Relaxed structures from a DFT study of HI adsorbed on Co/Si-terminated CoSi2(110)

They can include metastable forms and reference structures, such as a clean host or a free molecule. Learned potentials proposed many of the starting structures, and made any amorphous part.

A slab (Co30HISi60), relaxed in rev-vdW-DF2 with the first 54 atoms held:
92
Lattice="11.3475 0 0 -3.7825 10.6985 0 0 0 25" pbc="T T F"
Co 0 0 6
Si 6.935 0.446 6
Si 9.456 1.337 6
Co 5.043 1.783 6
Si 0.63 2.229 6
Si 3.152 3.12 6
Co -1.261 3.566 6
Si 5.674 4.012 6
Si 8.195 4.904 6
Co 3.783 5.349 6
Si -0.63 5.795 6
Si 1.891 6.687 6
Co -2.522 7.132 6
Si 4.413 7.578 6
Si 6.935 8.47 6
Co 2.522 8.915 6
Si -1.891 9.361 6
Si 0.63 10.253 6
Si 1.261 0.446 7.891
Co 8.195 0.892 7.891
Si 3.783 1.337 7.891
Si 6.304 2.229 7.891
Co 1.891 2.675 7.891
Si 8.826 3.12 7.891
Si 0 4.012 7.891
Co 6.935 4.458 7.891
Si 2.522 4.904 7.891
Si 5.043 5.795 7.891
Co 0.63 6.241 7.891
Si 7.565 6.687 7.891
Si -1.261 7.578 7.891
Co 5.674 8.024 7.891
Si 1.261 8.47 7.891
Si 3.782 9.361 7.891
Co -0.63 9.807 7.891
Si 6.304 10.253 7.891
Co 0 0 9.783
Si 6.935 0.446 9.783
Si 9.456 1.337 9.783
Co 5.043 1.783 9.783
Si 0.63 2.229 9.783
Si 3.152 3.12 9.783
Co -1.261 3.566 9.783
Si 5.674 4.012 9.783
Si 8.195 4.904 9.783
Co 3.783 5.349 9.783
Si -0.63 5.795 9.783
Si 1.891 6.687 9.783
Co -2.522 7.132 9.783
Si 4.413 7.578 9.783
Si 6.935 8.47 9.783
Co 2.522 8.915 9.783
Si -1.891 9.361 9.783
Si 0.63 10.253 9.783
Co 1.873 2.671 11.606
Co 0.645 6.256 11.63
Co -0.618 9.799 11.612
Si 1.275 0.436 11.686
Co 8.183 0.882 11.744
Si 3.771 1.333 11.668
Si 6.287 2.258 11.661
Si 8.84 3.126 11.69
Si -0.008 4.024 11.693
Co 6.95 4.472 11.665
Si 2.523 4.885 11.658
Si 5.036 5.773 11.673
Si 7.578 6.701 11.697
Si -1.26 7.579 11.702
Co 5.65 8.038 11.726
Si 1.272 8.467 11.702
Si 3.738 9.355 11.709
Si 6.327 10.258 11.697
Si 4.302 7.479 13.443
Si 6.785 0.42 13.463
Si 9.582 1.369 13.464
Co 5 1.793 13.525
Si 3.093 3.097 13.531
Si 5.617 3.995 13.494
Si 8.243 4.919 13.507
Si 7.036 8.498 13.486
Co 0.064 0.009 13.558
Si 0.701 2.258 13.563
Co -1.243 3.578 13.569
Co 3.747 5.317 13.55
Si -0.562 5.804 13.564
Si 1.815 6.563 13.608
Co -2.489 7.136 13.574
Co 2.433 8.863 13.645
Si -1.795 9.384 13.584
Si 0.532 10.286 13.581
H 1.514 7.899 14.577
I 3.788 9.902 15.719

A slab (Co30HISi60), relaxed in rev-vdW-DF2 with the first 54 atoms held:
92
Lattice="11.3475 0 0 -3.7825 10.6985 0 0 0 25" pbc="T T F"
Co 0 0 6
Si 6.935 0.446 6
Si 9.456 1.337 6
Co 5.043 1.783 6
Si 0.63 2.229 6
Si 3.152 3.12 6
Co -1.261 3.566 6
Si 5.674 4.012 6
Si 8.195 4.904 6
Co 3.783 5.349 6
Si -0.63 5.795 6
Si 1.891 6.687 6
Co -2.522 7.132 6
Si 4.413 7.578 6
Si 6.935 8.47 6
Co 2.522 8.915 6
Si -1.891 9.361 6
Si 0.63 10.253 6
Si 1.261 0.446 7.891
Co 8.195 0.892 7.891
Si 3.783 1.337 7.891
Si 6.304 2.229 7.891
Co 1.891 2.675 7.891
Si 8.826 3.12 7.891
Si 0 4.012 7.891
Co 6.935 4.458 7.891
Si 2.522 4.904 7.891
Si 5.043 5.795 7.891
Co 0.63 6.241 7.891
Si 7.565 6.687 7.891
Si -1.261 7.578 7.891
Co 5.674 8.024 7.891
Si 1.261 8.47 7.891
Si 3.782 9.361 7.891
Co -0.63 9.807 7.891
Si 6.304 10.253 7.891
Co 0 0 9.783
Si 6.935 0.446 9.783
Si 9.456 1.337 9.783
Co 5.043 1.783 9.783
Si 0.63 2.229 9.783
Si 3.152 3.12 9.783
Co -1.261 3.566 9.783
Si 5.674 4.012 9.783
Si 8.195 4.904 9.783
Co 3.783 5.349 9.783
Si -0.63 5.795 9.783
Si 1.891 6.687 9.783
Co -2.522 7.132 9.783
Si 4.413 7.578 9.783
Si 6.935 8.47 9.783
Co 2.522 8.915 9.783
Si -1.891 9.361 9.783
Si 0.63 10.253 9.783
Co 8.176 0.896 11.623
Co 1.909 2.669 11.609
Co 6.936 4.438 11.641
Co 0.624 6.234 11.64
Co -0.633 9.827 11.616
Si 1.249 0.454 11.706
Si 8.845 3.113 11.705
Si 0.003 3.989 11.698
Si 2.532 4.899 11.689
Si 5.043 5.788 11.681
Si 7.578 6.67 11.688
Si -1.265 7.594 11.688
Co 5.681 8.03 11.684
Si 1.255 8.473 11.684
Si 3.764 9.368 11.69
Si 6.304 10.282 11.694
Si 3.819 1.353 11.758
Si 6.266 2.209 11.756
Si 5.696 4.044 13.526
Si 8.213 4.894 13.547
Si -0.63 5.768 13.524
Si 1.887 6.684 13.527
Co -2.507 7.133 13.547
Si 4.339 7.558 13.487
Si 7.015 8.519 13.485
Si 0.561 10.21 13.548
Co -0.007 0.052 13.569
Si 6.99 0.446 13.561
Si 9.385 1.301 13.573
Si 0.729 2.276 13.587
Si 3.081 3.11 13.564
Co -1.242 3.522 13.572
Co 3.787 5.331 13.556
Co 2.494 8.933 13.556
Si -1.858 9.392 13.579
Co 5.041 1.783 13.709
I 5.135 1.752 16.356
H 3.56 1.693 16.837

A slab (Co30HISi60), relaxed in rev-vdW-DF2 with the first 54 atoms held:
92
Lattice="11.3475 0 0 -3.7825 10.6985 0 0 0 25" pbc="T T F"
Co 0 0 6
Si 6.935 0.446 6
Si 9.456 1.337 6
Co 5.043 1.783 6
Si 0.63 2.229 6
Si 3.152 3.12 6
Co -1.261 3.566 6
Si 5.674 4.012 6
Si 8.195 4.904 6
Co 3.783 5.349 6
Si -0.63 5.795 6
Si 1.891 6.687 6
Co -2.522 7.132 6
Si 4.413 7.578 6
Si 6.935 8.47 6
Co 2.522 8.915 6
Si -1.891 9.361 6
Si 0.63 10.253 6
Si 1.261 0.446 7.891
Co 8.195 0.892 7.891
Si 3.783 1.337 7.891
Si 6.304 2.229 7.891
Co 1.891 2.675 7.891
Si 8.826 3.12 7.891
Si 0 4.012 7.891
Co 6.935 4.458 7.891
Si 2.522 4.904 7.891
Si 5.043 5.795 7.891
Co 0.63 6.241 7.891
Si 7.565 6.687 7.891
Si -1.261 7.578 7.891
Co 5.674 8.024 7.891
Si 1.261 8.47 7.891
Si 3.782 9.361 7.891
Co -0.63 9.807 7.891
Si 6.304 10.253 7.891
Co 0 0 9.783
Si 6.935 0.446 9.783
Si 9.456 1.337 9.783
Co 5.043 1.783 9.783
Si 0.63 2.229 9.783
Si 3.152 3.12 9.783
Co -1.261 3.566 9.783
Si 5.674 4.012 9.783
Si 8.195 4.904 9.783
Co 3.783 5.349 9.783
Si -0.63 5.795 9.783
Si 1.891 6.687 9.783
Co -2.522 7.132 9.783
Si 4.413 7.578 9.783
Si 6.935 8.47 9.783
Co 2.522 8.915 9.783
Si -1.891 9.361 9.783
Si 0.63 10.253 9.783
Co 6.931 4.477 11.622
Co 0.613 6.245 11.615
Co 5.695 8.019 11.616
Co -0.629 9.786 11.632
Si 1.264 0.44 11.681
Co 8.188 0.885 11.656
Si 3.792 1.32 11.687
Si 6.296 2.245 11.688
Co 1.899 2.682 11.67
Si 8.821 3.126 11.683
Si -0.017 4.019 11.69
Si 2.521 4.933 11.696
Si 5.029 5.803 11.705
Si 1.278 8.461 11.706
Si 3.785 9.334 11.695
Si 6.317 10.247 11.689
Si 7.604 6.702 11.759
Si -1.297 7.558 11.756
Si 6.904 0.407 13.508
Si 9.48 1.343 13.512
Co 5.047 1.782 13.546
Si 0.58 2.217 13.498
Si 3.209 3.166 13.496
Si 8.134 4.86 13.543
Si -1.855 9.394 13.534
Co 10.064 3.585 13.557
Si 5.691 4.036 13.57
Co 3.771 5.402 13.571
Si -0.565 5.798 13.561
Si 1.804 6.644 13.583
Si 4.505 7.624 13.581
Si 6.873 8.463 13.566
Co 2.538 8.866 13.572
Si 0.629 10.234 13.559
Co -3.769 10.682 13.554
Co -2.516 7.123 13.709
I 8.715 7.162 16.354
H -1.061 7.177 16.853

A slab (Co30HISi60), relaxed in rev-vdW-DF2 with the first 54 atoms held:
92
Lattice="11.3475 0 0 -3.7825 10.6985 0 0 0 25" pbc="T T F"
Co 0 0 6
Si 6.935 0.446 6
Si 9.456 1.337 6
Co 5.043 1.783 6
Si 0.63 2.229 6
Si 3.152 3.12 6
Co -1.261 3.566 6
Si 5.674 4.012 6
Si 8.195 4.904 6
Co 3.783 5.349 6
Si -0.63 5.795 6
Si 1.891 6.687 6
Co -2.522 7.132 6
Si 4.413 7.578 6
Si 6.935 8.47 6
Co 2.522 8.915 6
Si -1.891 9.361 6
Si 0.63 10.253 6
Si 1.261 0.446 7.891
Co 8.195 0.892 7.891
Si 3.783 1.337 7.891
Si 6.304 2.229 7.891
Co 1.891 2.675 7.891
Si 8.826 3.12 7.891
Si 0 4.012 7.891
Co 6.935 4.458 7.891
Si 2.522 4.904 7.891
Si 5.043 5.795 7.891
Co 0.63 6.241 7.891
Si 7.565 6.687 7.891
Si -1.261 7.578 7.891
Co 5.674 8.024 7.891
Si 1.261 8.47 7.891
Si 3.782 9.361 7.891
Co -0.63 9.807 7.891
Si 6.304 10.253 7.891
Co 0 0 9.783
Si 6.935 0.446 9.783
Si 9.456 1.337 9.783
Co 5.043 1.783 9.783
Si 0.63 2.229 9.783
Si 3.152 3.12 9.783
Co -1.261 3.566 9.783
Si 5.674 4.012 9.783
Si 8.195 4.904 9.783
Co 3.783 5.349 9.783
Si -0.63 5.795 9.783
Si 1.891 6.687 9.783
Co -2.522 7.132 9.783
Si 4.413 7.578 9.783
Si 6.935 8.47 9.783
Co 2.522 8.915 9.783
Si -1.891 9.361 9.783
Si 0.63 10.253 9.783
Co 1.897 2.681 11.641
Co 6.933 4.477 11.641
Co 0.612 6.246 11.609
Co 5.693 8.02 11.622
Co -0.628 9.787 11.617
Si 1.267 0.442 11.683
Co 8.188 0.885 11.683
Si 3.786 1.321 11.688
Si 6.292 2.245 11.687
Si 8.826 3.127 11.681
Si -0.01 4.016 11.689
Si 2.519 4.927 11.698
Si 5.024 5.803 11.705
Si 1.273 8.461 11.705
Si 3.783 9.332 11.694
Si 6.323 10.245 11.69
Si 7.603 6.707 11.756
Si -1.298 7.563 11.758
Si 6.855 0.396 13.486
Si 9.529 1.357 13.488
Co 5.029 1.783 13.546
Si 0.634 2.231 13.526
Si 3.153 3.149 13.523
Si 5.656 4.022 13.547
Si 8.173 4.872 13.526
Si -1.823 9.404 13.547
Co -1.266 3.584 13.556
Co 3.763 5.394 13.572
Si -0.56 5.805 13.564
Si 1.791 6.639 13.587
Si 4.486 7.616 13.574
Si 6.879 8.469 13.562
Co 2.529 8.863 13.57
Si 0.599 10.222 13.578
Co -3.754 10.682 13.556
Co -2.52 7.132 13.709
I 8.739 7.168 16.356
H -1.03 7.206 16.83

A slab (Co30HISi60), relaxed in rev-vdW-DF2 with the first 54 atoms held:
92
Lattice="11.3475 0 0 -3.7825 10.6985 0 0 0 25" pbc="T T F"
Co 0 0 6
Si 6.935 0.446 6
Si 9.456 1.337 6
Co 5.043 1.783 6
Si 0.63 2.229 6
Si 3.152 3.12 6
Co -1.261 3.566 6
Si 5.674 4.012 6
Si 8.195 4.904 6
Co 3.783 5.349 6
Si -0.63 5.795 6
Si 1.891 6.687 6
Co -2.522 7.132 6
Si 4.413 7.578 6
Si 6.935 8.47 6
Co 2.522 8.915 6
Si -1.891 9.361 6
Si 0.63 10.253 6
Si 1.261 0.446 7.891
Co 8.195 0.892 7.891
Si 3.783 1.337 7.891
Si 6.304 2.229 7.891
Co 1.891 2.675 7.891
Si 8.826 3.12 7.891
Si 0 4.012 7.891
Co 6.935 4.458 7.891
Si 2.522 4.904 7.891
Si 5.043 5.795 7.891
Co 0.63 6.241 7.891
Si 7.565 6.687 7.891
Si -1.261 7.578 7.891
Co 5.674 8.024 7.891
Si 1.261 8.47 7.891
Si 3.782 9.361 7.891
Co -0.63 9.807 7.891
Si 6.304 10.253 7.891
Co 0 0 9.783
Si 6.935 0.446 9.783
Si 9.456 1.337 9.783
Co 5.043 1.783 9.783
Si 0.63 2.229 9.783
Si 3.152 3.12 9.783
Co -1.261 3.566 9.783
Si 5.674 4.012 9.783
Si 8.195 4.904 9.783
Co 3.783 5.349 9.783
Si -0.63 5.795 9.783
Si 1.891 6.687 9.783
Co -2.522 7.132 9.783
Si 4.413 7.578 9.783
Si 6.935 8.47 9.783
Co 2.522 8.915 9.783
Si -1.891 9.361 9.783
Si 0.63 10.253 9.783
Co 8.189 0.885 11.641
Co 6.932 4.478 11.617
Co 0.611 6.245 11.622
Co 5.691 8.019 11.609
Co -0.629 9.787 11.64
Si 1.261 0.439 11.681
Si 3.795 1.321 11.688
Si 6.3 2.245 11.688
Co 1.899 2.681 11.683
Si 8.82 3.124 11.683
Si -0.019 4.019 11.69
Si 2.521 4.933 11.694
Si 5.031 5.804 11.706
Si 1.28 8.461 11.705
Si 3.785 9.337 11.698
Si 6.315 10.248 11.689
Si 7.601 6.703 11.758
Si -1.3 7.558 11.756
Si 6.932 0.417 13.523
Si 9.454 1.335 13.525
Co 5.057 1.784 13.546
Si 0.558 2.21 13.488
Si 3.231 3.17 13.486
Si 8.128 4.861 13.546
Si -1.867 9.394 13.527
Si 0.647 10.242 13.549
Co 10.059 3.583 13.556
Si 5.705 4.043 13.578
Co 3.775 5.402 13.57
Si -0.575 5.795 13.562
Si 1.816 6.649 13.574
Si 4.512 7.626 13.587
Si 6.864 8.461 13.563
Co 2.54 8.87 13.573
Co -3.776 10.68 13.556
Co 8.823 7.133 13.709
I -2.439 7.098 16.356
H 7.33 7.031 16.827
